Relaxed structures from a DFT study of a neutral Sn atom on Si's site in clean Si(001)-2×1, strained by +1.5% in its plane

They can include metastable forms and reference structures, such as a clean host or a free molecule. Learned potentials proposed many of the starting structures, and made any amorphous part.

A slab (H32Si223Sn), relaxed in r2SCAN+rVV10 with the first 64 atoms held:
256
Lattice="15.6054 0 0 0 15.6054 0 0 0 30" pbc="T T F"
H 1.144 1.951 6
H 2.758 1.951 6
H 5.045 1.951 6
H 6.659 1.951 6
H 8.946 1.951 6
H 10.56 1.951 6
H 12.848 1.951 6
H 14.462 1.951 6
H 1.144 5.852 6
H 2.758 5.852 6
H 5.045 5.852 6
H 6.659 5.852 6
H 8.946 5.852 6
H 10.56 5.852 6
H 12.848 5.852 6
H 14.462 5.852 6
H 1.144 9.753 6
H 2.758 9.753 6
H 5.045 9.753 6
H 6.659 9.753 6
H 8.946 9.753 6
H 10.56 9.753 6
H 12.848 9.753 6
H 14.462 9.753 6
H 1.144 13.655 6
H 2.758 13.655 6
H 5.045 13.655 6
H 6.659 13.655 6
H 8.946 13.655 6
H 10.56 13.655 6
H 12.848 13.655 6
H 14.462 13.655 6
Si 0 1.951 6.955
Si 3.901 1.951 6.955
Si 7.803 1.951 6.955
Si 11.704 1.951 6.955
Si 0 5.852 6.955
Si 3.901 5.852 6.955
Si 7.803 5.852 6.955
Si 11.704 5.852 6.955
Si 0 9.753 6.955
Si 3.901 9.753 6.955
Si 7.803 9.753 6.955
Si 11.704 9.753 6.955
Si 0 13.655 6.955
Si 3.901 13.655 6.955
Si 7.803 13.655 6.955
Si 11.704 13.655 6.955
Si 0 0 8.3
Si 3.901 0 8.3
Si 7.803 0 8.3
Si 11.704 0 8.3
Si 0 3.901 8.3
Si 3.901 3.901 8.3
Si 7.803 3.901 8.3
Si 11.704 3.901 8.3
Si 0 7.803 8.3
Si 3.901 7.803 8.3
Si 7.803 7.803 8.3
Si 11.704 7.803 8.3
Si 0 11.704 8.3
Si 3.901 11.704 8.3
Si 7.803 11.704 8.3
Si 11.704 11.704 8.3
Si 1.951 0 9.639
Si 5.852 0 9.646
Si 9.754 0 9.639
Si 13.655 0 9.647
Si 1.95 3.901 9.639
Si 5.852 3.902 9.646
Si 9.753 3.901 9.638
Si 13.654 3.902 9.646
Si 1.951 7.803 9.638
Si 5.852 7.803 9.646
Si 9.754 7.803 9.638
Si 13.655 7.803 9.646
Si 1.95 11.704 9.639
Si 5.852 11.704 9.646
Si 9.753 11.704 9.638
Si 13.654 11.704 9.646
Si 1.951 1.951 10.98
Si 5.853 1.951 10.992
Si 9.753 1.951 10.978
Si 13.654 1.951 10.992
Si 1.951 5.852 10.979
Si 5.852 5.852 10.992
Si 9.753 5.852 10.978
Si 13.654 5.852 10.992
Si 1.951 9.753 10.979
Si 5.852 9.753 10.992
Si 9.753 9.753 10.978
Si 13.654 9.753 10.992
Si 1.951 13.654 10.98
Si 5.853 13.654 10.993
Si 9.753 13.654 10.978
Si 13.654 13.654 10.992
Si 0.007 1.951 12.329
Si 3.894 1.952 12.33
Si 7.811 1.951 12.329
Si 11.695 1.952 12.329
Si 0.008 5.853 12.328
Si 3.894 5.853 12.329
Si 7.812 5.853 12.329
Si 11.695 5.853 12.329
Si 0.008 9.752 12.328
Si 3.894 9.753 12.329
Si 7.811 9.752 12.329
Si 11.695 9.753 12.329
Si 0.007 13.653 12.329
Si 3.894 13.654 12.33
Si 7.811 13.654 12.329
Si 11.695 13.654 12.329
Si 0.006 0 13.671
Si 3.888 0 13.672
Si 7.812 0 13.673
Si 11.687 0 13.671
Si 0.015 3.903 13.672
Si 3.894 3.903 13.673
Si 7.82 3.902 13.672
Si 11.695 3.903 13.674
Si 0.007 7.802 13.674
Si 3.886 7.803 13.672
Si 7.812 7.802 13.674
Si 11.687 7.803 13.673
Si 0.015 11.701 13.672
Si 3.894 11.703 13.674
Si 7.82 11.702 13.672
Si 11.695 11.703 13.674
Si 1.946 0 15.037
Si 5.85 0 14.992
Si 9.749 0 15.043
Si 13.647 0 14.989
Si 1.955 3.904 15.042
Si 5.859 3.904 14.99
Si 9.757 3.903 15.045
Si 13.659 3.904 14.989
Si 1.947 7.803 15.042
Si 5.847 7.803 14.991
Si 9.749 7.803 15.046
Si 13.647 7.803 14.99
Si 1.955 11.702 15.042
Si 5.859 11.702 14.99
Si 9.757 11.702 15.045
Si 13.659 11.701 14.989
Si 5.855 1.954 16.322
Si 13.653 1.953 16.319
Si 5.854 5.853 16.324
Si 13.652 5.854 16.324
Si 5.854 9.752 16.325
Si 13.651 9.751 16.325
Si 5.855 13.652 16.322
Si 13.653 13.652 16.319
Si 1.949 1.95 16.391
Si 9.754 1.951 16.398
Si 1.951 5.854 16.399
Si 9.753 5.853 16.403
Si 1.951 9.752 16.399
Si 9.753 9.752 16.403
Si 1.949 13.656 16.391
Si 9.754 13.654 16.398
Si 15.565 1.949 17.697
Si 3.939 1.95 17.694
Si 7.765 1.954 17.707
Si 11.744 1.954 17.703
Si 3.943 5.853 17.705
Si 7.763 5.855 17.71
Si 11.742 5.854 17.711
Si 15.564 5.855 17.702
Si 3.943 9.752 17.705
Si 7.763 9.75 17.711
Si 11.742 9.75 17.712
Si 15.564 9.752 17.702
Si 3.939 13.654 17.694
Si 7.765 13.652 17.707
Si 11.744 13.65 17.702
Si 15.565 13.657 17.697
Si 3.983 0 19.034
Si 7.77 0 19.045
Si 11.793 -0.001 19.036
Si 15.573 0 19.043
Si 3.929 3.897 19.041
Si 15.522 3.9 19.037
Si 15.571 7.803 19.05
Si 3.929 11.708 19.042
Si 15.522 11.707 19.037
Si 7.724 3.906 19.054
Si 11.737 3.903 19.054
Si 3.989 7.802 19.051
Si 7.772 7.803 19.062
Si 11.781 7.802 19.061
Si 7.724 11.7 19.054
Si 11.737 11.702 19.054
Si 9.793 0 20.249
Si 1.986 0 20.256
Si 1.914 3.901 20.259
Si 9.725 3.908 20.282
Si 1.985 7.803 20.262
Si 9.781 7.802 20.292
Si 1.914 11.706 20.26
Si 9.725 11.697 20.282
Si 5.875 0 20.5
Si 13.686 0 20.506
Si 5.814 3.893 20.503
Si 13.632 3.897 20.505
Si 5.885 7.803 20.525
Si 13.685 7.803 20.517
Si 5.814 11.711 20.503
Si 13.632 11.708 20.506
Si 1.95 1.95 21.572
Si 9.761 1.941 21.571
Si 1.946 5.851 21.574
Si 9.752 5.851 21.618
Si 1.946 9.755 21.574
Si 9.752 9.753 21.617
Si 1.949 13.657 21.573
Si 9.761 13.664 21.571
Si 5.846 1.943 21.895
Si 13.656 1.949 21.898
Si 5.836 5.835 21.901
Si 13.655 5.842 21.898
Si 5.836 9.77 21.901
Si 13.655 9.763 21.898
Si 5.846 13.662 21.896
Si 13.657 13.657 21.898
Si 3.776 1.845 23.113
Si 11.586 1.848 23.11
Si 7.923 2.018 23.097
Si 0.122 2.051 23.111
Si 7.893 5.631 23.107
Si 0.12 5.746 23.114
Si 3.77 5.952 23.115
Si 11.608 9.632 23.15
Si 3.77 9.655 23.115
Si 0.119 9.858 23.114
Si 7.893 9.972 23.107
Si 0.121 13.553 23.113
Si 7.924 13.585 23.097
Si 3.777 13.762 23.113
Si 11.587 13.759 23.11
Si 11.609 5.975 23.151
Si 1.002 -0.001 23.84
Si 8.818 -0.001 23.826
Si 2.894 3.897 23.84
Si 10.711 3.909 23.828
Si 0.995 7.802 23.841
Si 2.894 11.71 23.839
Si 10.711 11.698 23.828
Sn 8.81 7.801 24.15
Si 3.226 0.001 24.531
Si 11.041 0.001 24.537
Si 8.486 3.83 24.518
Si 0.671 3.898 24.528
Si 3.222 7.803 24.527
Si 0.671 11.706 24.528
Si 8.486 11.773 24.518
Si 11.381 7.804 24.7

A slab (H32Si223Sn), relaxed in r2SCAN+rVV10 with the first 64 atoms held:
256
Lattice="15.6054 0 0 0 15.6054 0 0 0 30" pbc="T T F"
H 1.144 1.951 6
H 2.758 1.951 6
H 5.045 1.951 6
H 6.659 1.951 6
H 8.946 1.951 6
H 10.56 1.951 6
H 12.848 1.951 6
H 14.462 1.951 6
H 1.144 5.852 6
H 2.758 5.852 6
H 5.045 5.852 6
H 6.659 5.852 6
H 8.946 5.852 6
H 10.56 5.852 6
H 12.848 5.852 6
H 14.462 5.852 6
H 1.144 9.753 6
H 2.758 9.753 6
H 5.045 9.753 6
H 6.659 9.753 6
H 8.946 9.753 6
H 10.56 9.753 6
H 12.848 9.753 6
H 14.462 9.753 6
H 1.144 13.655 6
H 2.758 13.655 6
H 5.045 13.655 6
H 6.659 13.655 6
H 8.946 13.655 6
H 10.56 13.655 6
H 12.848 13.655 6
H 14.462 13.655 6
Si 0 1.951 6.955
Si 3.901 1.951 6.955
Si 7.803 1.951 6.955
Si 11.704 1.951 6.955
Si 0 5.852 6.955
Si 3.901 5.852 6.955
Si 7.803 5.852 6.955
Si 11.704 5.852 6.955
Si 0 9.753 6.955
Si 3.901 9.753 6.955
Si 7.803 9.753 6.955
Si 11.704 9.753 6.955
Si 0 13.655 6.955
Si 3.901 13.655 6.955
Si 7.803 13.655 6.955
Si 11.704 13.655 6.955
Si 0 0 8.3
Si 3.901 0 8.3
Si 7.803 0 8.3
Si 11.704 0 8.3
Si 0 3.901 8.3
Si 3.901 3.901 8.3
Si 7.803 3.901 8.3
Si 11.704 3.901 8.3
Si 0 7.803 8.3
Si 3.901 7.803 8.3
Si 7.803 7.803 8.3
Si 11.704 7.803 8.3
Si 0 11.704 8.3
Si 3.901 11.704 8.3
Si 7.803 11.704 8.3
Si 11.704 11.704 8.3
Si 1.95 0 9.639
Si 5.852 0 9.646
Si 9.753 0 9.638
Si 13.654 0 9.646
Si 1.951 3.901 9.639
Si 5.852 3.901 9.646
Si 9.754 3.901 9.639
Si 13.654 3.902 9.646
Si 1.95 7.803 9.639
Si 5.852 7.803 9.646
Si 9.753 7.803 9.638
Si 13.654 7.803 9.646
Si 1.951 11.704 9.639
Si 5.852 11.704 9.646
Si 9.754 11.704 9.639
Si 13.654 11.704 9.646
Si 1.951 1.95 10.98
Si 5.853 1.951 10.992
Si 9.753 1.951 10.978
Si 13.654 1.951 10.992
Si 1.951 5.852 10.979
Si 5.853 5.852 10.993
Si 9.753 5.852 10.978
Si 13.654 5.852 10.992
Si 1.951 9.753 10.979
Si 5.853 9.753 10.993
Si 9.753 9.753 10.978
Si 13.654 9.753 10.992
Si 1.951 13.655 10.98
Si 5.853 13.655 10.992
Si 9.753 13.655 10.978
Si 13.654 13.654 10.992
Si 0.006 1.951 12.329
Si 3.895 1.95 12.329
Si 7.812 1.951 12.329
Si 11.695 1.951 12.329
Si 0.007 5.852 12.329
Si 3.894 5.853 12.329
Si 7.812 5.852 12.329
Si 11.695 5.853 12.329
Si 0.007 9.753 12.329
Si 3.894 9.753 12.329
Si 7.812 9.753 12.329
Si 11.695 9.753 12.329
Si 0.006 13.654 12.329
Si 3.895 13.656 12.329
Si 7.812 13.654 12.329
Si 11.695 13.655 12.329
Si 0.01 0 13.672
Si 3.897 0 13.675
Si 7.821 0 13.672
Si 11.694 0 13.674
Si 0.007 3.901 13.673
Si 3.886 3.902 13.671
Si 7.812 3.901 13.674
Si 11.687 3.902 13.672
Si 0.015 7.802 13.672
Si 3.895 7.803 13.674
Si 7.82 7.802 13.673
Si 11.695 7.803 13.674
Si 0.007 11.703 13.673
Si 3.886 11.704 13.671
Si 7.812 11.703 13.674
Si 11.687 11.704 13.672
Si 1.952 0 15.035
Si 5.863 0 14.993
Si 9.758 0 15.045
Si 13.655 0 14.994
Si 1.946 3.901 15.04
Si 5.848 3.902 14.989
Si 9.75 3.902 15.045
Si 13.647 3.902 14.99
Si 1.954 7.803 15.041
Si 5.86 7.803 14.991
Si 9.758 7.803 15.045
Si 13.659 7.803 14.99
Si 1.946 11.704 15.04
Si 5.848 11.704 14.989
Si 9.75 11.703 15.045
Si 13.647 11.704 14.99
Si 5.856 1.954 16.324
Si 13.649 1.953 16.325
Si 5.855 5.851 16.323
Si 13.653 5.852 16.323
Si 5.855 9.754 16.323
Si 13.653 9.753 16.322
Si 5.856 13.652 16.324
Si 13.649 13.652 16.325
Si 1.948 1.948 16.39
Si 9.754 1.951 16.4
Si 1.951 5.852 16.395
Si 9.755 5.852 16.402
Si 1.951 9.754 16.395
Si 9.755 9.753 16.402
Si 1.948 13.657 16.39
Si 9.754 13.654 16.4
Si 3.937 1.945 17.693
Si 7.767 1.957 17.71
Si 11.74 1.954 17.712
Si 15.564 1.95 17.698
Si 3.942 5.852 17.7
Si 7.764 5.852 17.708
Si 11.745 5.854 17.709
Si 15.566 5.85 17.7
Si 3.942 9.753 17.7
Si 7.764 9.754 17.708
Si 11.745 9.751 17.709
Si 15.566 9.756 17.7
Si 7.767 13.649 17.71
Si 3.937 13.659 17.693
Si 11.74 13.651 17.713
Si 15.564 13.656 17.698
Si 3.93 0 19.043
Si 7.716 0 19.041
Si 15.519 0 19.04
Si 3.98 3.894 19.03
Si 15.575 3.898 19.044
Si 3.938 7.803 19.047
Si 7.72 7.803 19.048
Si 15.526 7.803 19.037
Si 3.98 11.711 19.03
Si 15.575 11.707 19.044
Si 11.735 0 19.053
Si 7.778 3.908 19.063
Si 11.782 3.907 19.058
Si 11.739 7.803 19.057
Si 7.778 11.698 19.063
Si 11.782 11.697 19.058
Si 1.913 0 20.26
Si 9.714 0 20.26
Si 1.986 3.899 20.258
Si 9.791 3.926 20.301
Si 1.919 7.803 20.259
Si 9.721 7.803 20.271
Si 1.986 11.706 20.258
Si 9.791 11.679 20.301
Si 5.817 0 20.504
Si 13.627 -0.001 20.512
Si 5.87 3.891 20.496
Si 13.69 3.897 20.508
Si 5.824 7.802 20.513
Si 13.637 7.802 20.507
Si 5.87 11.714 20.496
Si 13.69 11.709 20.508
Si 9.748 1.949 21.585
Si 1.95 1.95 21.574
Si 1.954 5.851 21.571
Si 9.738 5.887 21.624
Si 9.738 9.719 21.625
Si 1.954 9.755 21.571
Si 1.95 13.655 21.574
Si 9.748 13.657 21.584
Si 5.848 1.946 21.897
Si 13.657 1.949 21.904
Si 5.841 5.832 21.882
Si 13.673 5.849 21.89
Si 5.841 9.774 21.883
Si 13.674 9.756 21.89
Si 5.848 13.659 21.897
Si 13.657 13.656 21.904
Si 0.124 1.847 23.117
Si 7.913 1.822 23.122
Si 11.585 2.047 23.118
Si 3.779 2.051 23.113
Si 3.782 5.743 23.107
Si 11.617 5.772 23.118
Si 7.877 5.895 23.129
Si 0.132 5.953 23.113
Si 0.132 9.651 23.113
Si 7.877 9.707 23.131
Si 11.618 9.833 23.119
Si 3.782 9.863 23.106
Si 3.779 13.555 23.113
Si 11.585 13.559 23.118
Si 0.124 13.757 23.117
Si 7.913 13.78 23.121
Si 2.901 0.001 23.844
Si 1.007 3.898 23.843
Si 8.789 3.869 23.805
Si 2.922 7.803 23.837
Si 1.008 11.706 23.843
Si 8.789 11.733 23.805
Si 10.7 0 23.858
Si 10.829 7.803 23.951
Si 0.676 -0.001 24.531
Si 3.233 3.9 24.528
Si 11.014 3.909 24.504
Si 0.697 7.802 24.52
Si 3.233 11.707 24.528
Si 11.014 11.697 24.504
Si 8.469 15.603 24.552
Sn 8.34 7.8 24.974

A slab (H32Si223Sn), relaxed in r2SCAN+rVV10 with the first 64 atoms held:
256
Lattice="15.6054 0 0 0 15.6054 0 0 0 30" pbc="T T F"
H 1.144 1.951 6
H 2.758 1.951 6
H 5.045 1.951 6
H 6.659 1.951 6
H 8.946 1.951 6
H 10.56 1.951 6
H 12.848 1.951 6
H 14.462 1.951 6
H 1.144 5.852 6
H 2.758 5.852 6
H 5.045 5.852 6
H 6.659 5.852 6
H 8.946 5.852 6
H 10.56 5.852 6
H 12.848 5.852 6
H 14.462 5.852 6
H 1.144 9.753 6
H 2.758 9.753 6
H 5.045 9.753 6
H 6.659 9.753 6
H 8.946 9.753 6
H 10.56 9.753 6
H 12.848 9.753 6
H 14.462 9.753 6
H 1.144 13.655 6
H 2.758 13.655 6
H 5.045 13.655 6
H 6.659 13.655 6
H 8.946 13.655 6
H 10.56 13.655 6
H 12.848 13.655 6
H 14.462 13.655 6
Si 0 1.951 6.955
Si 3.901 1.951 6.955
Si 7.803 1.951 6.955
Si 11.704 1.951 6.955
Si 0 5.852 6.955
Si 3.901 5.852 6.955
Si 7.803 5.852 6.955
Si 11.704 5.852 6.955
Si 0 9.753 6.955
Si 3.901 9.753 6.955
Si 7.803 9.753 6.955
Si 11.704 9.753 6.955
Si 0 13.655 6.955
Si 3.901 13.655 6.955
Si 7.803 13.655 6.955
Si 11.704 13.655 6.955
Si 0 0 8.3
Si 3.901 0 8.3
Si 7.803 0 8.3
Si 11.704 0 8.3
Si 0 3.901 8.3
Si 3.901 3.901 8.3
Si 7.803 3.901 8.3
Si 11.704 3.901 8.3
Si 0 7.803 8.3
Si 3.901 7.803 8.3
Si 7.803 7.803 8.3
Si 11.704 7.803 8.3
Si 0 11.704 8.3
Si 3.901 11.704 8.3
Si 7.803 11.704 8.3
Si 11.704 11.704 8.3
Si 1.951 0 9.639
Si 5.852 0 9.646
Si 9.753 0 9.639
Si 13.654 0 9.646
Si 1.951 3.901 9.639
Si 5.852 3.901 9.646
Si 9.753 3.901 9.639
Si 13.654 3.901 9.646
Si 1.951 7.803 9.639
Si 5.852 7.802 9.646
Si 9.754 7.803 9.639
Si 13.655 7.803 9.646
Si 1.951 11.704 9.639
Si 5.852 11.704 9.646
Si 9.753 11.704 9.638
Si 13.654 11.704 9.646
Si 1.952 1.951 10.979
Si 5.853 1.951 10.992
Si 9.753 1.951 10.979
Si 13.654 1.951 10.993
Si 1.951 5.852 10.979
Si 5.852 5.852 10.993
Si 9.753 5.852 10.979
Si 13.654 5.852 10.993
Si 1.951 9.753 10.979
Si 5.853 9.753 10.993
Si 9.753 9.753 10.979
Si 13.654 9.753 10.993
Si 1.952 13.655 10.979
Si 5.852 13.655 10.993
Si 9.752 13.655 10.978
Si 13.653 13.654 10.992
Si 0.009 1.95 12.328
Si 3.894 1.952 12.329
Si 7.811 1.95 12.33
Si 11.695 1.952 12.329
Si 0.008 5.852 12.328
Si 3.894 5.852 12.329
Si 7.811 5.852 12.33
Si 11.694 5.852 12.329
Si 0.009 9.753 12.329
Si 3.894 9.754 12.329
Si 7.811 9.752 12.33
Si 11.695 9.754 12.329
Si 0.008 13.654 12.326
Si 3.895 13.654 12.33
Si 7.811 13.655 12.33
Si 11.693 13.655 12.329
Si 3.888 0.001 13.672
Si 7.811 0 13.674
Si 11.685 0 13.672
Si 0.016 3.901 13.671
Si 3.894 3.902 13.675
Si 7.819 3.901 13.673
Si 11.694 3.902 13.674
Si 0.008 7.802 13.673
Si 3.886 7.803 13.672
Si 7.811 7.802 13.675
Si 11.686 7.803 13.672
Si 0.016 11.705 13.669
Si 3.895 11.703 13.675
Si 7.819 11.703 13.673
Si 11.693 11.705 13.674
Si 0.009 15.603 13.67
Si 5.849 0.001 14.992
Si 9.747 0.001 15.046
Si 13.649 0 14.984
Si 1.955 3.901 15.042
Si 5.859 3.902 14.992
Si 9.756 3.902 15.046
Si 13.66 3.902 14.988
Si 1.947 7.802 15.042
Si 5.847 7.802 14.991
Si 9.748 7.802 15.046
Si 13.648 7.803 14.987
Si 1.955 11.705 15.04
Si 5.86 11.703 14.993
Si 9.755 11.703 15.046
Si 13.66 11.706 14.986
Si 1.947 15.603 15.039
Si 13.653 1.949 16.317
Si 5.855 1.952 16.326
Si 5.853 5.852 16.325
Si 13.653 5.853 16.32
Si 5.854 9.751 16.326
Si 13.652 9.756 16.317
Si 5.855 13.655 16.324
Si 13.657 13.657 16.317
Si 1.947 1.946 16.392
Si 9.751 1.952 16.403
Si 1.951 5.852 16.398
Si 9.752 5.852 16.403
Si 1.947 9.754 16.394
Si 9.751 9.752 16.403
Si 1.958 13.654 16.397
Si 9.753 13.655 16.4
Si 3.937 1.941 17.696
Si 15.562 1.948 17.698
Si 7.763 1.956 17.716
Si 11.746 1.952 17.702
Si 3.941 5.848 17.705
Si 7.761 5.854 17.711
Si 11.745 5.853 17.706
Si 15.563 5.854 17.701
Si 7.762 9.747 17.714
Si 3.937 9.756 17.698
Si 11.745 9.756 17.703
Si 15.561 9.754 17.698
Si 3.948 13.65 17.709
Si 7.763 13.657 17.71
Si 11.747 13.657 17.699
Si 15.571 13.657 17.695
Si 11.792 0.001 19.042
Si 3.922 3.887 19.039
Si 11.737 3.901 19.049
Si 15.514 3.899 19.036
Si 3.974 7.808 19.037
Si 11.786 7.806 19.047
Si 15.562 7.805 19.045
Si 7.721 11.703 19.049
Si 11.743 11.709 19.043
Si 15.529 11.707 19.034
Si 3.992 15.603 19.048
Si 15.579 15.604 19.043
Si 7.773 0.003 19.058
Si 7.72 3.91 19.061
Si 7.769 7.797 19.068
Si 3.94 11.698 19.055
Si 9.794 0.012 20.268
Si 1.905 3.893 20.256
Si 9.728 3.922 20.278
Si 1.973 7.804 20.257
Si 9.794 7.812 20.28
Si 1.919 11.701 20.263
Si 9.727 11.714 20.258
Si 1.99 15.603 20.263
Si 5.886 0 20.524
Si 5.801 3.883 20.506
Si 13.625 3.903 20.511
Si 5.862 7.811 20.51
Si 13.679 7.801 20.517
Si 5.829 11.693 20.523
Si 13.636 11.711 20.497
Si 13.692 15.602 20.502
Si 1.953 1.947 21.579
Si 9.764 1.966 21.581
Si 1.895 5.849 21.559
Si 9.802 5.87 21.596
Si 1.953 9.75 21.578
Si 9.77 9.772 21.581
Si 1.956 13.652 21.576
Si 9.761 13.663 21.579
Si 5.864 1.949 21.927
Si 13.667 1.945 21.888
Si 5.697 5.846 21.855
Si 13.643 5.848 21.917
Si 5.865 9.744 21.929
Si 13.669 9.767 21.886
Si 5.857 13.648 21.91
Si 13.664 13.654 21.896
Si 3.78 1.846 23.126
Si 11.606 1.851 23.101
Si 0.121 2.047 23.114
Si 7.957 1.991 23.135
Si 0.099 5.745 23.118
Si 3.688 5.957 23.101
Si 3.778 9.644 23.124
Si 11.614 9.676 23.108
Si 0.122 9.859 23.112
Si 7.959 9.873 23.13
Si 7.928 13.519 23.125
Si 0.127 13.55 23.113
Si 3.782 13.752 23.119
Si 11.597 13.759 23.112
Si 11.595 5.956 23.156
Sn 7.819 5.682 23.337
Si 2.869 3.888 23.846
Si 0.982 7.801 23.843
Si 2.899 11.7 23.846
Si 10.715 11.715 23.848
Si 8.83 15.544 23.819
Si 1.002 15.602 23.845
Si 10.733 3.876 23.885
Si 8.892 7.905 23.985
Si 11.051 0.001 24.525
Si 0.648 3.895 24.533
Si 3.204 7.799 24.538
Si 0.675 11.703 24.528
Si 3.226 15.6 24.532
Si 11.142 7.849 24.563
Si 8.489 11.706 24.558
Si 8.574 3.642 24.764
